Relaxed structures from a DFT study of these cases:
- an O vacancy near the interface of amorphous SiO2 on amorphous InGaZnO4
- an O vacancy with added 2 F near the interface of amorphous SiO2 on amorphous InGaZnO4

They can include metastable forms and reference structures, such as a clean host or a free molecule. Learned potentials proposed many of the starting structures, and made any amorphous part.

A periodic cell (F2Ga20In20O149Si35Zn20), relaxed in r2SCAN:
246
Lattice="11 0 0 0 11 0 0 0 26.3236" pbc="T T T"
Si 9.319 10.095 0.11
O 4.734 10.301 0.108
O 7.625 9.988 0.176
O 6.705 1.914 0.341
O 9.757 0.571 0.434
O 4.635 3.783 0.548
O 1.565 7.488 0.519
Zn 8.827 2.163 0.613
Zn 0.48 5.798 0.585
Ga 6.282 0.186 0.713
O 2.163 2.512 0.717
O 2.076 10.433 0.804
In 5.431 5.81 0.958
O 9.578 6.033 1.012
O 6.683 7.471 1.171
O 10.014 9.056 1.173
In 8.677 7.578 1.937
Ga 0.943 8.751 1.899
Zn 3.024 3.894 1.967
In 1.912 1.025 2.194
O 9.055 3.268 2.165
O 1.104 4.759 2.186
O 6.088 10.835 2.479
O 4.322 5.426 2.694
Zn 4.638 9.416 2.654
Ga 10.707 3.651 2.833
O 2.723 8.482 2.819
O 6.029 2.895 3.143
O 10.981 7.503 3.09
O 0.752 10.275 3.141
O 0.461 2.052 3.303
O 3.538 10.951 3.3
O 3.173 2.54 3.409
Zn 7.889 2.552 3.5
Zn 3.693 7.031 3.746
O 8.204 8.592 3.682
Ga 5.591 4.549 3.804
Zn 7.446 10.335 3.836
O 7.048 5.684 3.882
Zn 0.858 5.939 3.9
In 5.057 1.251 3.978
Ga 2.277 9.874 4.142
O 8.593 0.87 4.218
O 5.165 8.27 4.201
O 10.368 4.602 4.441
In 10.677 0.636 4.642
Zn 6.862 7.457 4.837
In 10.009 8.204 4.812
O 2.456 6.201 4.963
Ga 2.583 2.246 5.152
O 6.204 10.944 5.252
O 1.788 0.588 5.382
In 8.434 5.002 5.36
O 7.347 3.21 5.542
O 4.815 4.651 5.468
O 2.687 9.052 5.693
O 10.566 9.887 5.775
O 4.29 1.931 5.891
O 8.624 7.007 5.859
Zn 5.066 9.375 5.901
O 1.84 3.645 6.092
O 0.261 7.044 6.138
Zn 10.9 3.701 6.225
In 7.96 1.264 6.326
O 10.155 1.905 6.278
Ga 3.164 4.976 6.299
Ga 1.984 7.561 6.521
Ga 5.647 3.558 6.761
O 6.215 7.962 6.854
O 9.521 4.798 7.246
In 2.062 10.536 7.255
O 3.223 6.47 7.428
Ga 10.087 6.632 7.533
O 4.286 10.172 7.511
O 8.145 10.516 7.492
Ga 4.585 0.995 7.629
O 6.203 1.905 7.571
O 6.599 4.932 7.707
Zn 10.038 9.882 7.652
Ga 7.545 8.779 7.842
O 3.955 3.96 7.853
Zn 5.351 6.593 8.05
O 2.838 1.312 8.227
O 1.671 8.64 8.182
Zn 10.477 1.732 8.275
O 9.267 8.132 8.277
O 0.365 0.028 8.428
O 8.572 2.247 8.4
Ga 8.026 4.042 8.568
Ga 2.551 3.053 8.667
O 0.698 3.25 8.837
O 0.481 6.159 8.79
Ga 6.975 1.439 9.341
In 2.359 7.014 9.443
O 5.187 0.681 9.543
O 4.438 7.615 9.509
O 6.889 8.99 9.561
Ga 10.896 4.684 9.691
In 4.837 9.608 9.669
O 9.044 4.99 9.809
O 6.756 3.251 9.993
Zn 1.02 9.732 9.964
Zn 5.078 4.238 10.317
O 3.322 3.09 10.427
O 2.918 10.2 10.638
O 3.495 5.655 10.728
O 6.286 6.021 10.658
O 7.798 0.646 10.787
In 8.406 9.583 10.832
O 10.356 10.301 10.815
In 3.502 1.136 11.042
Ga 8.036 5.916 11.06
O 1.452 8.081 11.122
O 9.643 2.519 11.442
O 0.609 4.948 11.387
Ga 4.806 6.856 11.409
O 9.058 7.307 11.614
Ga 10.51 0.921 11.704
Zn 2.46 4.32 11.716
O 1.3 1.48 11.906
In 7.504 2.545 11.912
O 4.764 8.674 12.013
O 5.506 1.571 12.12
F 5.69 4.034 12.357
F 8.154 4.616 12.41
In 0.191 6.936 12.352
Zn 10.502 3.816 12.6
In 2.728 9.166 12.716
O 7.529 9.399 12.715
O 3.501 0.457 13.17
O 9.863 0.024 13.347
O 4.54 6.316 13.281
Zn 8.485 7.862 13.49
Zn 7.877 0.101 13.63
Si 4.996 1.057 13.567
O 2.816 4.473 13.616
O 2.02 7.16 13.569
Ga 5.734 9.039 13.595
O 10.315 5.493 13.66
O 10.345 8.361 13.694
O 1.245 10.191 13.895
In 1.637 1.361 13.966
O 8.107 2.034 13.957
Si 3.103 6.064 14.011
O 5.976 10.854 14.047
O 10.799 2.556 14.075
Si 10.683 9.854 14.156
In 5.008 4.161 14.325
O 6.729 7.695 14.417
O 4.037 9.069 14.63
O 4.86 2.195 14.666
Si 9.395 2.474 14.897
Si 9.782 5.391 15.179
O 6.407 5.14 15.345
O 9.1 3.959 15.463
O 8.653 6.537 15.461
O 3.436 5.925 15.627
Si 7.003 6.578 15.581
O 10.165 9.969 15.696
O 2.033 1.879 15.845
O 0.046 5.616 16.148
O 9.603 1.488 16.163
Si 3.975 9.58 16.181
O 5.235 10.525 16.495
O 2.655 10.425 16.588
O 7.773 10.731 16.587
Si 9.371 10.976 16.677
O 4.346 3.803 16.849
O 6.574 7.211 17.008
Si 2.385 0.962 17.098
Si 3.541 5.205 17.086
O 4.148 8.343 17.196
Si 6.405 0.201 17.329
O 6.205 1.815 17.331
O 2.067 4.941 17.689
Si 0.533 5.479 17.66
Si 4.863 2.591 17.827
O 3.669 1.518 17.935
Si 5.262 7.432 17.925
O 4.455 6.039 18.132
O 1.183 0.977 18.174
O 9.878 10.745 18.184
O 0.489 6.968 18.301
O 10.561 4.496 18.5
O 6.404 10.671 18.863
Si 10.869 0.703 19.038
O 10.007 2.045 19.32
O 5.228 3.226 19.273
O 5.817 8.105 19.299
O 2.527 8.027 19.639
Si 10.321 3.548 19.785
Si 1.054 7.359 19.751
Si 5.828 9.615 19.935
O 4.272 9.899 20.308
O 0.291 0.032 20.435
O 3.101 4.139 20.467
O 0.084 8.414 20.495
Si 4.683 3.907 20.619
O 1.174 6.013 20.627
O 0.658 3.468 20.684
O 9.11 4.125 20.714
O 5.329 5.375 20.871
Si 3.273 8.771 20.876
Si 1.714 4.585 21.129
Si 0.566 9.728 21.328
O 6.645 9.748 21.313
O 4.028 7.624 21.75
O 2.129 9.533 21.726
O 4.977 2.981 21.912
Si 5.016 6.391 22.091
Si 8.81 3.969 22.297
O 7.529 3.027 22.532
O 6.452 6.975 22.496
O 1.864 4.713 22.724
O 10.775 9.866 22.705
Si 6.697 10.367 22.825
O 6.028 0.84 22.888
O 8.883 8.051 22.85
Si 6.08 2.441 22.963
O 10.149 3.423 23.015
O 8.524 5.413 23.033
O 8.28 10.609 23.128
O 4.353 5.511 23.306
Si 7.852 6.887 23.254
Si 9.401 9.492 23.421
Si 2.905 5.039 23.903
O 6.032 9.388 23.899
O 5.725 2.938 24.469
Si 10.567 3.431 24.587
O 2.386 6.333 24.742
O 0.729 2.333 24.818
O 2.963 3.669 24.774
O 7.613 6.94 24.865
O 9.696 9.436 24.998
O 2.988 0.907 25.124
O 2.849 9.075 25.081
O 10.916 4.919 25.182
O 9.13 3.172 25.334
Si 2.238 2.351 25.427
In 8.72 5.267 25.666
Si 2.774 7.568 25.722
In 6.205 8.451 25.678
Si 3.146 10.466 25.907
Si 5.925 3.239 26.049
O 4.327 7.28 26.206
O 6.869 4.567 26.283

A periodic cell (F2Ga20In20O149Si35Zn20), relaxed in r2SCAN:
246
Lattice="11 0 0 0 11 0 0 0 26.3236" pbc="T T T"
O 6.906 4.521 0.001
Si 9.341 10.039 0.117
O 4.767 10.264 0.122
O 7.648 9.938 0.172
O 9.789 0.513 0.435
O 6.757 1.869 0.386
O 1.568 7.45 0.54
Zn 8.88 2.118 0.643
O 4.668 3.73 0.585
Zn 0.493 5.74 0.631
Ga 6.322 0.141 0.727
O 2.189 2.5 0.76
O 2.11 10.422 0.819
In 5.442 5.773 0.936
O 9.588 5.977 1.028
O 6.715 7.42 1.179
O 10.019 9.005 1.2
Ga 0.931 8.694 1.938
Zn 3.035 3.873 2.017
In 8.706 7.514 1.979
In 1.924 0.993 2.214
O 9.114 3.168 2.225
O 1.111 4.728 2.262
O 6.124 10.784 2.49
Zn 4.649 9.388 2.639
O 4.367 5.387 2.698
O 2.693 8.438 2.846
Ga 10.729 3.606 2.934
O 6.086 2.843 3.122
O 10.953 7.462 3.136
O 0.784 10.264 3.14
O 3.554 10.925 3.297
O 0.556 2.038 3.423
O 3.244 2.544 3.492
Zn 7.949 2.44 3.553
Zn 3.705 6.989 3.715
Ga 5.632 4.488 3.784
O 8.21 8.483 3.76
Zn 7.449 10.244 3.869
In 5.089 1.22 3.961
O 7.091 5.597 4.03
Zn 0.811 5.903 4.002
O 5.177 8.22 4.139
O 8.671 0.715 4.224
Ga 2.297 9.835 4.162
O 10.358 4.524 4.554
In 10.733 0.551 4.681
Zn 6.839 7.39 4.848
In 9.995 8.151 4.891
O 2.512 6.114 4.968
Ga 2.653 2.213 5.212
O 6.17 10.899 5.231
O 1.889 0.552 5.424
O 7.39 2.938 5.491
O 4.862 4.514 5.457
In 8.311 4.879 5.631
O 2.843 8.993 5.686
O 10.937 9.739 5.751
Zn 5.052 9.38 5.884
O 4.367 1.889 5.987
O 8.698 6.92 6.039
O 0.327 6.928 6.106
O 10.218 1.796 6.335
O 1.963 3.555 6.341
Zn 10.94 3.609 6.258
Ga 3.282 4.95 6.296
In 7.999 1.079 6.365
Ga 2.034 7.511 6.474
Ga 5.702 3.315 6.689
O 6.23 7.988 6.754
O 8.37 10.155 6.994
In 2.115 10.452 7.252
O 6.851 4.6 7.447
O 9.621 4.66 7.369
O 3.294 6.431 7.426
Ga 10.118 6.577 7.518
Zn 10.196 9.747 7.585
O 4.301 10.114 7.628
O 6.26 1.654 7.678
Ga 4.581 0.924 7.756
Ga 7.656 8.628 7.822
O 4.13 3.912 7.951
Zn 5.216 6.874 7.962
O 1.687 8.547 8.115
O 2.828 1.271 8.298
Zn 10.524 1.608 8.328
O 9.421 8.114 8.364
O 0.447 10.923 8.45
O 8.607 1.983 8.515
Ga 2.505 3.067 8.499
Ga 8.087 3.808 8.578
O 0.477 6.07 8.775
O 0.667 3.172 8.88
F 7.241 6.827 8.886
In 2.284 7.016 9.441
O 6.956 9.467 9.381
Ga 6.901 1.323 9.517
O 4.445 7.623 9.577
Ga 10.803 4.622 9.668
O 5.075 0.702 9.8
In 4.831 9.607 9.804
O 6.742 3.185 9.929
Zn 4.987 4.133 9.913
O 8.937 4.822 9.932
Zn 0.948 9.715 10.022
O 3.256 3.107 10.309
Ga 7.807 6.155 10.578
O 3.301 5.683 10.687
O 2.859 10.119 10.75
O 10.296 10.433 10.764
In 3.123 1.145 10.918
O 6.083 5.637 10.88
In 8.421 9.577 10.853
O 7.71 0.706 11.087
O 1.323 8.066 11.104
O 9.742 2.627 11.431
O 0.495 4.997 11.351
Ga 4.685 6.677 11.444
O 8.831 7.361 11.476
Zn 2.332 4.263 11.557
Ga 10.519 0.976 11.771
In 7.722 2.787 11.835
O 1.244 1.63 11.916
O 4.715 8.468 12.078
In 0.128 6.902 12.35
O 5.707 2.617 12.455
Zn 10.59 3.879 12.669
In 2.653 8.963 12.738
O 7.478 9.412 12.723
F 7.571 4.667 12.858
O 3.57 1.132 13.004
O 4.441 5.702 13.198
O 9.859 0.08 13.315
Zn 7.84 0.261 13.336
Zn 8.399 7.826 13.445
Si 5.059 1.532 13.543
O 2.312 4.182 13.503
O 2.085 6.896 13.45
Ga 5.719 9.195 13.541
O 5.883 0.133 13.607
O 10.136 5.547 13.65
O 10.27 8.414 13.561
O 1.275 10.161 13.734
In 1.847 1.995 13.967
O 8.159 2.111 13.954
In 5.763 4.197 14.037
Si 2.973 5.628 13.968
O 10.804 2.657 14.14
Si 10.722 9.894 14.065
O 6.616 7.738 14.4
O 4.034 9.23 14.516
O 4.966 2.454 14.843
Si 9.393 2.521 14.948
Si 9.697 5.445 15.212
O 9.033 4.006 15.514
O 8.61 6.641 15.475
O 6.311 5.308 15.586
O 3.292 5.643 15.553
O 10.242 9.998 15.62
Si 6.963 6.742 15.653
O 2.069 2.042 15.943
O 10.995 5.631 16.147
Si 4.002 9.704 16.087
O 9.625 1.513 16.183
O 5.336 10.588 16.289
O 2.689 10.542 16.484
O 7.839 10.701 16.581
Si 9.434 10.97 16.63
Si 2.436 1.034 17.116
O 4.376 3.764 17.08
Si 3.518 5.112 17.072
O 6.571 7.432 17.055
O 4.136 8.468 17.107
Si 6.454 0.178 17.28
O 6.285 1.787 17.386
O 2.033 4.894 17.699
Si 0.517 5.46 17.659
Si 4.94 2.53 17.933
Si 5.182 7.517 17.892
O 3.759 1.428 17.982
O 4.376 6.128 18.003
O 9.965 10.719 18.129
O 1.246 0.995 18.205
O 0.505 6.95 18.305
O 10.528 4.493 18.506
O 6.342 10.575 18.783
Si 10.913 0.681 19.025
O 10.034 2.012 19.315
O 5.664 8.091 19.337
O 5.332 3.074 19.416
O 2.544 8.061 19.635
Si 1.095 7.337 19.746
Si 10.317 3.522 19.784
Si 5.784 9.608 19.94
O 4.257 9.942 20.387
O 0.305 10.979 20.417
O 3.115 4.002 20.459
O 0.101 8.353 20.518
O 1.285 5.986 20.602
O 0.65 3.465 20.689
Si 4.699 3.828 20.677
O 9.105 4.064 20.735
O 5.275 5.334 20.872
Si 3.275 8.772 20.905
Si 1.755 4.538 21.116
Si 0.563 9.686 21.332
O 6.657 9.747 21.288
O 4.03 7.611 21.764
O 2.116 9.496 21.766
O 4.971 2.977 22.024
Si 5.014 6.369 22.087
Si 8.825 3.91 22.32
O 6.476 6.926 22.45
O 7.55 2.962 22.57
O 1.915 4.678 22.714
O 10.754 9.843 22.697
Si 6.69 10.317 22.824
O 6.027 0.792 22.919
O 8.895 7.994 22.863
Si 6.098 2.392 23.017
O 10.171 3.382 23.042
O 8.531 5.356 23.056
Si 7.852 6.834 23.248
O 8.268 10.546 23.161
O 4.379 5.515 23.338
Si 9.402 9.439 23.433
Si 2.927 5.028 23.912
O 6.02 9.317 23.88
O 5.764 2.877 24.529
Si 10.596 3.399 24.613
O 2.391 6.324 24.741
O 2.983 3.672 24.812
O 0.765 2.31 24.855
O 7.591 6.886 24.858
O 9.719 9.37 25.009
O 2.861 9.057 25.104
O 3.034 0.903 25.159
O 10.942 4.891 25.203
O 9.164 3.136 25.368
Si 2.276 2.344 25.463
In 8.739 5.237 25.664
Si 2.773 7.546 25.737
In 6.22 8.414 25.68
Si 3.175 10.448 25.924
Si 5.968 3.188 26.102
O 4.328 7.256 26.23

A periodic cell (F2Ga20In20O149Si35Zn20, charge +1, net moment 1 μB), relaxed in r2SCAN:
246
Lattice="11 0 0 0 11 0 0 0 26.3236" pbc="T T T"
O 6.876 4.518 0.013
Si 9.325 10.051 0.13
O 4.752 10.262 0.096
O 7.629 9.927 0.189
O 6.726 1.857 0.408
O 9.767 0.518 0.492
O 1.55 7.445 0.524
Zn 8.842 2.119 0.596
O 4.644 3.706 0.592
Zn 0.428 5.764 0.627
Ga 6.297 0.122 0.75
O 2.16 2.459 0.755
O 2.106 10.381 0.822
In 5.389 5.768 0.914
O 9.514 5.997 1.009
O 6.577 7.476 1.182
O 9.996 9 1.203
In 8.575 7.563 1.857
Ga 0.965 8.684 1.904
Zn 3.018 3.828 1.981
In 1.929 0.949 2.218
O 9.083 3.157 2.208
O 1.083 4.679 2.215
O 6.098 10.745 2.519
O 4.319 5.356 2.682
Zn 4.661 9.328 2.699
O 2.764 8.411 2.849
Ga 10.731 3.531 2.874
O 0.057 7.41 3.075
O 0.794 10.207 3.139
O 6.045 2.778 3.181
O 3.542 10.886 3.342
O 0.519 1.964 3.409
Zn 7.893 2.341 3.449
O 3.2 2.513 3.488
Zn 3.74 6.954 3.744
O 8.185 8.458 3.702
Ga 5.552 4.442 3.778
O 7.01 5.564 3.942
Zn 0.876 5.841 3.915
Zn 7.416 10.199 3.91
In 5.065 1.15 4.03
O 8.611 0.716 4.237
Ga 2.292 9.778 4.183
O 5.203 8.177 4.259
O 10.395 4.443 4.507
In 10.69 0.493 4.674
In 10.001 8.087 4.732
Zn 6.861 7.337 4.917
O 2.516 6.094 4.968
Ga 2.605 2.157 5.199
In 8.397 4.792 5.313
O 6.173 10.835 5.313
O 1.832 0.499 5.441
O 4.789 4.509 5.459
O 7.302 3.002 5.599
O 2.824 8.936 5.723
O 10.886 9.648 5.677
O 8.675 6.821 5.845
O 4.308 1.84 5.985
O 0.269 6.842 6.024
Zn 5.044 9.269 5.998
O 10.14 1.721 6.341
O 1.889 3.479 6.348
Zn 10.879 3.506 6.263
Ga 3.203 4.916 6.329
In 7.942 1.102 6.38
Ga 1.959 7.445 6.454
Ga 5.669 3.38 6.705
O 6.252 7.921 6.957
O 8.446 10.204 7.033
O 9.448 4.585 7.217
Ga 10.009 6.416 7.286
In 2.125 10.419 7.269
Zn 10.266 9.615 7.521
O 6.627 4.801 7.617
O 2.81 6.213 7.569
O 6.211 1.712 7.699
O 4.284 10.132 7.68
Ga 4.536 0.965 7.774
O 4.057 3.816 7.894
Ga 7.538 8.859 7.893
O 1.499 8.52 8.037
O 9.277 7.982 8.25
O 2.772 1.265 8.344
Zn 10.408 1.525 8.355
Ga 2.372 3.058 8.425
Zn 5.726 6.498 8.36
O 0.416 10.889 8.394
O 8.543 2.076 8.556
Ga 7.975 3.918 8.575
O 0.54 3.192 8.84
O 10.95 6.163 9.008
In 2.016 7.055 9.42
O 6.987 9.905 9.387
F 7.288 7.296 9.46
O 4.439 7.61 9.466
Ga 6.879 1.328 9.555
O 5.026 0.776 9.841
Zn 4.884 3.955 9.769
Ga 9.126 6.841 9.818
In 4.812 9.629 9.839
O 6.687 3.225 9.928
Ga 10.631 4.412 9.896
O 8.828 4.983 9.879
Zn 0.904 9.944 10.117
O 3.113 3.236 10.256
O 5.593 5.659 10.33
O 2.845 10.234 10.748
O 10.273 10.845 10.659
In 3.111 1.264 10.91
O 2.902 5.994 10.897
In 8.466 9.871 10.922
O 1.254 8.283 11.11
O 7.718 0.932 11.201
O 9.273 7.782 11.348
O 9.744 2.95 11.381
O 0.392 5.129 11.429
Ga 4.504 6.726 11.405
Zn 2.223 4.334 11.57
Ga 10.488 1.271 11.813
In 7.666 3.044 11.82
O 1.233 1.865 11.923
O 4.703 8.546 12.003
In 0.167 7.092 12.428
O 5.643 2.719 12.45
In 2.641 9.122 12.732
O 7.468 9.508 12.694
Zn 10.55 4.117 12.837
F 7.303 4.888 12.777
O 3.525 1.201 12.993
O 4.402 5.789 13.15
O 9.799 0.22 13.255
Zn 7.777 0.44 13.323
Zn 8.439 7.969 13.427
Si 5.016 1.617 13.521
O 2.237 4.32 13.521
O 2.069 7.062 13.514
Ga 5.714 9.261 13.5
O 5.849 0.217 13.583
O 9.985 5.802 13.688
O 10.273 8.577 13.677
O 1.244 10.371 13.673
O 8.112 2.312 13.92
In 1.832 2.11 13.989
Si 2.943 5.752 13.96
O 10.734 2.751 14.14
In 5.684 4.282 14.097
Si 10.704 10.091 14.068
O 6.647 7.811 14.332
O 4.026 9.305 14.477
O 4.893 2.517 14.838
Si 9.318 2.682 14.967
Si 9.635 5.634 15.279
O 8.988 4.175 15.511
O 3.318 5.722 15.53
O 6.296 5.428 15.592
O 8.572 6.806 15.64
O 10.279 10.262 15.622
Si 6.922 6.874 15.657
O 1.99 2.197 15.963
O 10.985 5.745 16.145
Si 3.955 9.803 16.053
O 9.493 1.691 16.217
O 5.314 10.639 16.273
O 2.66 10.698 16.374
Si 9.385 0.131 16.646
O 7.807 10.781 16.561
O 6.432 7.623 16.989
Si 2.39 1.147 17.096
O 4.386 3.859 17.073
Si 3.501 5.189 17.058
O 3.994 8.584 17.102
Si 6.42 0.244 17.27
O 6.25 1.854 17.358
O 2.012 4.944 17.658
Si 0.509 5.542 17.658
Si 4.92 2.608 17.926
Si 5.071 7.647 17.871
O 3.72 1.524 17.958
O 4.316 6.232 17.989
O 9.901 10.838 18.138
O 1.211 1.049 18.189
O 0.535 7.022 18.317
O 10.502 4.584 18.496
O 6.3 10.658 18.777
Si 10.883 0.763 19.035
O 10.01 2.1 19.316
O 5.585 8.187 19.315
O 5.325 3.133 19.41
O 2.554 8.144 19.667
Si 10.286 3.612 19.776
Si 1.112 7.404 19.765
Si 5.756 9.688 19.942
O 0.283 0.043 20.414
O 3.093 4.024 20.428
O 4.25 10.031 20.449
O 0.101 8.411 20.526
O 1.312 6.05 20.616
O 0.622 3.539 20.669
Si 4.676 3.88 20.671
O 9.081 4.157 20.736
O 5.219 5.398 20.87
Si 3.268 8.852 20.949
Si 1.748 4.581 21.101
Si 0.543 9.752 21.336
O 6.67 9.789 21.267
O 4.014 7.681 21.806
O 2.092 9.573 21.792
O 4.951 3.036 22.022
Si 4.98 6.417 22.102
Si 8.804 3.961 22.317
O 6.455 6.948 22.46
O 7.528 3.013 22.557
O 1.908 4.665 22.701
O 10.715 9.903 22.69
Si 6.668 10.357 22.805
O 6.006 0.833 22.877
O 8.87 8.031 22.887
Si 6.079 2.429 23
O 10.152 3.416 23.025
O 8.512 5.391 23.102
O 8.234 10.583 23.19
O 4.352 5.546 23.35
Si 7.823 6.875 23.268
Si 9.379 9.483 23.442
O 5.972 9.358 23.848
Si 2.903 5.026 23.905
O 5.755 2.878 24.529
Si 10.568 3.406 24.597
O 2.326 6.317 24.716
O 0.733 2.315 24.846
O 2.956 3.673 24.818
O 7.546 6.924 24.879
O 9.718 9.417 25.014
O 2.836 9.051 25.081
O 2.994 0.889 25.15
O 10.899 4.891 25.212
O 9.125 3.131 25.334
Si 2.244 2.334 25.452
In 8.698 5.235 25.627
In 6.133 8.443 25.642
Si 2.736 7.535 25.699
Si 3.155 10.435 25.907
Si 5.946 3.177 26.102
O 4.288 7.229 26.174

A periodic cell (F2Ga20In20O149Si35Zn20, charge +2), relaxed in r2SCAN:
246
Lattice="11 0 0 0 11 0 0 0 26.3236" pbc="T T T"
O 6.875 4.515 0.02
Si 9.319 10.055 0.126
O 4.733 10.252 0.119
O 7.626 9.922 0.183
O 6.719 1.854 0.412
O 9.751 0.519 0.529
O 1.55 7.443 0.522
Zn 8.829 2.124 0.601
O 4.64 3.706 0.595
Zn 0.42 5.772 0.625
Ga 6.291 0.116 0.743
O 2.158 2.454 0.755
O 2.08 10.361 0.824
In 5.379 5.768 0.901
O 9.501 6.008 1.011
O 6.535 7.499 1.193
O 9.992 9.001 1.198
In 8.537 7.577 1.829
Ga 0.971 8.707 1.87
Zn 3.024 3.826 1.97
In 1.933 0.951 2.214
O 9.081 3.158 2.212
O 1.085 4.678 2.206
O 6.104 10.735 2.518
O 4.329 5.36 2.684
Zn 4.675 9.323 2.676
O 2.821 8.414 2.838
Ga 10.735 3.534 2.869
O 0.111 7.43 3.07
O 0.808 10.2 3.144
O 6.052 2.778 3.183
O 3.551 10.891 3.331
O 0.511 1.96 3.398
Zn 7.898 2.349 3.462
O 3.2 2.513 3.48
Zn 3.763 6.951 3.748
O 8.192 8.461 3.69
Ga 5.563 4.445 3.775
O 7.02 5.569 3.947
Zn 0.895 5.841 3.894
Zn 7.427 10.199 3.903
In 5.072 1.15 4.024
O 8.616 0.719 4.243
Ga 2.314 9.771 4.168
O 5.226 8.177 4.289
O 10.402 4.449 4.5
In 10.699 0.494 4.669
In 10.015 8.092 4.703
Zn 6.878 7.334 4.937
O 2.524 6.101 4.965
Ga 2.617 2.166 5.194
In 8.407 4.796 5.317
O 6.183 10.828 5.309
O 1.834 0.509 5.438
O 4.807 4.518 5.459
O 7.316 3.002 5.599
O 2.824 8.938 5.715
O 10.865 9.659 5.683
O 8.67 6.839 5.831
O 4.321 1.847 5.973
O 0.259 6.85 6.008
Zn 5.044 9.259 6.012
O 10.147 1.735 6.338
O 1.905 3.491 6.34
Zn 10.9 3.528 6.253
Ga 3.223 4.927 6.328
In 7.932 1.094 6.375
Ga 1.951 7.445 6.433
Ga 5.688 3.399 6.715
O 6.228 7.901 7.019
O 8.447 10.204 7.045
O 9.469 4.599 7.212
Ga 10.008 6.434 7.282
In 2.125 10.431 7.261
Zn 10.27 9.604 7.532
O 6.654 4.802 7.628
O 2.809 6.227 7.558
O 4.287 10.156 7.65
O 6.228 1.701 7.7
Ga 4.54 0.985 7.751
O 4.078 3.818 7.89
Ga 7.522 8.875 7.913
O 1.456 8.547 8.005
O 2.773 1.272 8.332
Zn 10.425 1.549 8.326
O 9.243 7.973 8.254
Ga 2.393 3.073 8.412
O 0.409 10.907 8.413
Zn 5.69 6.5 8.485
O 8.571 2.069 8.555
Ga 7.984 3.907 8.584
O 0.557 3.208 8.816
O 10.969 6.204 8.99
In 2.067 7.118 9.394
O 6.991 9.967 9.394
O 4.349 7.695 9.468
Ga 6.896 1.256 9.556
F 7.261 7.369 9.553
O 5.014 0.786 9.846
Zn 4.922 3.906 9.807
Ga 10.675 4.475 9.829
Ga 9.102 6.847 9.825
In 4.783 9.662 9.835
O 6.728 3.16 9.924
O 8.852 4.985 9.868
Zn 0.896 9.943 10.122
O 3.116 3.24 10.248
O 5.574 5.607 10.304
O 2.812 10.246 10.741
O 10.256 10.801 10.656
In 3.085 1.27 10.893
O 2.883 6.03 10.899
In 8.454 9.812 10.962
O 1.256 8.292 11.109
O 7.746 0.899 11.219
Ga 4.54 6.723 11.342
O 9.295 7.783 11.348
O 9.741 2.925 11.399
O 0.405 5.114 11.407
Zn 2.247 4.351 11.557
Ga 10.472 1.244 11.798
In 7.681 3.026 11.825
O 1.215 1.841 11.909
O 4.706 8.549 12.003
O 5.651 2.709 12.435
In 0.16 7.084 12.415
In 2.643 9.107 12.737
Zn 10.575 4.085 12.806
F 7.333 4.863 12.795
O 7.489 9.492 12.763
O 3.524 1.201 12.971
O 4.397 5.787 13.124
O 9.806 0.201 13.25
Zn 7.786 0.42 13.361
Si 5.013 1.604 13.498
O 2.24 4.309 13.503
O 2.064 7.053 13.506
Ga 5.693 9.249 13.51
O 5.846 0.21 13.571
Zn 8.45 7.996 13.592
O 10.031 5.762 13.673
O 10.3 8.569 13.691
O 1.255 10.384 13.681
O 8.116 2.283 13.93
Si 2.944 5.746 13.947
In 1.82 2.081 13.965
In 5.676 4.31 14.063
Si 10.719 10.089 14.079
O 10.74 2.748 14.152
O 6.585 7.81 14.374
O 4.005 9.314 14.479
O 4.898 2.533 14.801
Si 9.319 2.675 14.975
Si 9.644 5.618 15.254
O 8.978 4.171 15.5
O 3.329 5.707 15.515
O 8.561 6.808 15.541
O 6.298 5.396 15.598
O 10.271 10.263 15.625
Si 6.901 6.85 15.668
O 2.061 2.171 15.935
Si 3.956 9.789 16.064
O 9.5 1.692 16.227
O 10.963 5.756 16.152
O 5.306 10.646 16.263
O 2.653 10.663 16.42
O 7.801 10.785 16.553
Si 9.379 0.131 16.655
Si 3.495 5.176 17.049
O 6.469 7.562 17.037
Si 2.398 1.13 17.106
O 4.374 3.84 17.065
O 4.036 8.556 17.09
Si 6.412 0.239 17.27
O 6.238 1.849 17.361
O 2 4.936 17.635
Si 0.501 5.543 17.661
Si 4.915 2.606 17.94
Si 5.087 7.616 17.89
O 3.714 1.518 17.979
O 4.312 6.211 17.99
O 9.892 10.838 18.145
O 1.177 1.091 18.153
O 0.538 7.021 18.319
O 10.496 4.582 18.496
O 6.292 10.639 18.769
Si 10.873 0.776 19.033
O 9.991 2.103 19.327
O 5.582 8.172 19.332
O 5.323 3.143 19.415
O 2.553 8.135 19.675
Si 10.278 3.617 19.782
Si 1.106 7.405 19.771
Si 5.751 9.68 19.947
O 0.316 0.054 20.395
O 3.09 4.047 20.418
O 4.246 10.026 20.45
O 0.096 8.422 20.518
O 1.29 6.052 20.627
O 0.619 3.536 20.666
Si 4.67 3.893 20.674
O 9.079 4.172 20.745
O 5.224 5.406 20.88
Si 3.263 8.849 20.957
Si 1.741 4.583 21.099
Si 0.544 9.762 21.327
O 6.667 9.791 21.269
O 4.01 7.682 21.82
O 2.086 9.57 21.799
O 4.935 3.046 22.026
Si 4.978 6.421 22.114
Si 8.796 3.97 22.323
O 6.45 6.956 22.482
O 7.515 3.028 22.559
O 1.906 4.651 22.701
O 10.696 9.931 22.667
Si 6.653 10.366 22.805
O 5.995 0.843 22.868
O 8.87 8.04 22.904
Si 6.068 2.438 22.996
O 10.141 3.416 23.03
O 8.51 5.396 23.124
O 8.215 10.588 23.204
Si 7.823 6.885 23.282
O 4.348 5.546 23.359
Si 9.375 9.501 23.437
Si 2.899 5.017 23.903
O 5.944 9.377 23.85
O 5.749 2.879 24.531
Si 10.562 3.398 24.598
O 2.308 6.303 24.715
O 2.952 3.664 24.82
O 0.726 2.308 24.85
O 7.545 6.936 24.896
O 9.736 9.453 25.009
O 2.827 9.043 25.076
O 2.983 0.877 25.16
O 10.885 4.884 25.221
O 9.121 3.122 25.342
Si 2.239 2.328 25.451
In 8.692 5.233 25.621
In 6.109 8.441 25.628
Si 2.728 7.525 25.686
Si 3.14 10.422 25.909
Si 5.941 3.175 26.102
O 4.281 7.218 26.153
